Relaxed crystal structures

NiFeCrO4 (Imma), relaxed in r2SCAN:
{"group": "Imma", "cell": {"a": 5.877, "b": 5.827, "c": 8.275}, "sites": [["Fe", "4e", 0, 0.25, 0.118], ["Ni", "4b", 0, 0, 0.5], ["Cr", "4d", 0.25, 0.25, 0.75], ["O", "8h", 0, 0.9801, 0.2522], ["O", "8i", 0.2603, 0.25, 0.9883]]}

NiFe2CrO6 (R3), relaxed in r2SCAN:
{"group": "R3", "cell": {"a": 4.955, "c": 13.625}, "sites": [["Fe", "3a", 0, 0, 0.145], ["Fe", "3a", 0, 0, 0.3514], ["Ni", "3a", 0, 0, 0.6414], ["Cr", "3a", 0, 0, 0.8456], ["O", "9b", 0.3182, 0.0177, 0.245], ["O", "9b", 0.6926, -0.0014, 0.7493]]}

NiFeCrS4 (Imma), relaxed in r2SCAN:
{"group": "Imma", "cell": {"a": 6.955, "b": 6.966, "c": 9.824}, "sites": [["Fe", "4e", 0, 0.25, 0.1183], ["Ni", "4b", 0, 0, 0.5], ["Cr", "4d", 0.25, 0.25, 0.75], ["S", "8h", 0, 0.9858, 0.2581], ["S", "8i", 0.2676, 0.25, 0.9929]]}

MgNi3Fe5Cr3O16 (Cm), relaxed in r2SCAN:
{"group": "Cm", "cell": {"a": 10.185, "b": 5.87, "c": 10.104, "beta": 109.52}, "sites": [["Fe", "2a", 0, 0, 0], ["Cr", "2a", 0.2562, 0, 0.2462], ["Ni", "4b", 0.0038, 0.2511, 0.2452], ["Ni", "2a", 0.5019, 0, 0.4927], ["Mg", "2a", 0.7507, 0, 0.7405], ["Cr", "4b", 0.5022, 0.2496, 0.7418], ["Fe", "2a", 0.187, 0, 0.5559], ["Fe", "2a", 0.8115, 0, 0.4274], ["Fe", "2a", 0.6903, 0, 0.0576], ["Fe", "2a", 0.316, 0, 0.9303], ["O", "2a", 0.1296, 0, 0.3579], ["O", "2a", 0.8867, 0, 0.6319], ["O", "2a", 0.6181, 0, 0.8556], ["O", "2a", 0.3771, 0, 0.1269], ["O", "2a", 0.8834, 0, 0.1174], ["O", "2a", 0.1153, 0, 0.8614], ["O", "2a", 0.3878, 0, 0.6297], ["O", "2a", 0.6186, 0, 0.3666], ["O", "4b", 0.1287, 0.2315, 0.121], ["O", "4b", 0.887, 0.2377, 0.8676], ["O", "4b", 0.6198, 0.2422, 0.6241], ["O", "4b", 0.3762, 0.2351, 0.3626]]}

MgNi3Fe5Cr3O16 (R3m), relaxed in r2SCAN:
{"group": "R3m", "cell": {"a": 5.882, "c": 28.607}, "sites": [["Fe", "3a", 0, 0, 0.002], ["Mg", "3a", 0, 0, 0.4947], ["Ni", "9b", 0.5009, 0.4991, 0.7476], ["Cr", "9b", 0.4999, 0.5001, 0.2469], ["Fe", "3a", 0, 0, 0.1838], ["Fe", "3a", 0, 0, 0.3099], ["Fe", "3a", 0, 0, 0.6862], ["Fe", "3a", 0, 0, 0.8065], ["O", "3a", 0, 0, 0.1197], ["O", "3a", 0, 0, 0.3736], ["O", "3a", 0, 0, 0.617], ["O", "3a", 0, 0, 0.8772], ["O", "9b", 0.8403, 0.1597, 0.038], ["O", "9b", 0.1548, 0.8452, 0.9531], ["O", "9b", 0.8432, 0.1568, 0.5425], ["O", "9b", 0.1601, 0.8399, 0.4538]]}

CuNi3Fe5Cr3O16 (Cm), relaxed in r2SCAN:
{"group": "Cm", "cell": {"a": 10.212, "b": 5.855, "c": 10.142, "beta": 110.12}, "sites": [["Fe", "2a", 0, 0, 0], ["Cr", "2a", 0.2586, 0, 0.2464], ["Ni", "4b", 0.0065, 0.2509, 0.2456], ["Ni", "2a", 0.5069, 0, 0.4931], ["Cu", "2a", 0.7557, 0, 0.7418], ["Cr", "4b", 0.5057, 0.2493, 0.7424], ["Fe", "2a", 0.1918, 0, 0.558], ["Fe", "2a", 0.8154, 0, 0.4255], ["Fe", "2a", 0.6916, 0, 0.0607], ["Fe", "2a", 0.3171, 0, 0.9293], ["O", "2a", 0.134, 0, 0.3603], ["O", "2a", 0.9019, 0, 0.6252], ["O", "2a", 0.6093, 0, 0.8634], ["O", "2a", 0.3778, 0, 0.1256], ["O", "2a", 0.8852, 0, 0.1169], ["O", "2a", 0.1168, 0, 0.8637], ["O", "2a", 0.3921, 0, 0.6277], ["O", "2a", 0.622, 0, 0.3675], ["O", "4b", 0.1292, 0.2309, 0.1222], ["O", "4b", 0.8847, 0.2351, 0.8632], ["O", "4b", 0.6289, 0.2376, 0.629], ["O", "4b", 0.3804, 0.2346, 0.3619]]}

Ni3Fe5AlCr3O15N (Cm), relaxed in r2SCAN:
{"group": "Cm", "cell": {"a": 10.073, "b": 5.857, "c": 10.1, "beta": 109.25}, "sites": [["Fe", "2a", 0, 0, 0], ["Cr", "2a", 0.2483, 0, 0.2554], ["Ni", "4b", -0.0036, 0.2503, 0.2536], ["Al", "2a", 0.4968, 0, 0.502], ["Ni", "2a", 0.7458, 0, 0.7525], ["Cr", "4b", 0.4979, 0.2521, 0.7538], ["Fe", "2a", 0.1816, 0, 0.5651], ["Fe", "2a", 0.8065, 0, 0.4399], ["Fe", "2a", 0.6864, 0, 0.0668], ["Fe", "2a", 0.3047, 0, 0.94], ["O", "2a", 0.1219, 0, 0.3701], ["O", "2a", 0.8791, 0, 0.6382], ["O", "2a", 0.6115, 0, 0.8651], ["O", "2a", 0.3711, 0, 0.1404], ["O", "2a", 0.8808, 0, 0.1278], ["N", "2a", 0.1086, 0, 0.8698], ["O", "2a", 0.3853, 0, 0.6268], ["O", "2a", 0.609, 0, 0.3846], ["O", "4b", 0.1242, 0.2338, 0.1346], ["O", "4b", 0.8773, 0.2403, 0.8738], ["O", "4b", 0.6089, 0.2288, 0.6235], ["O", "4b", 0.376, 0.2245, 0.3821]]}
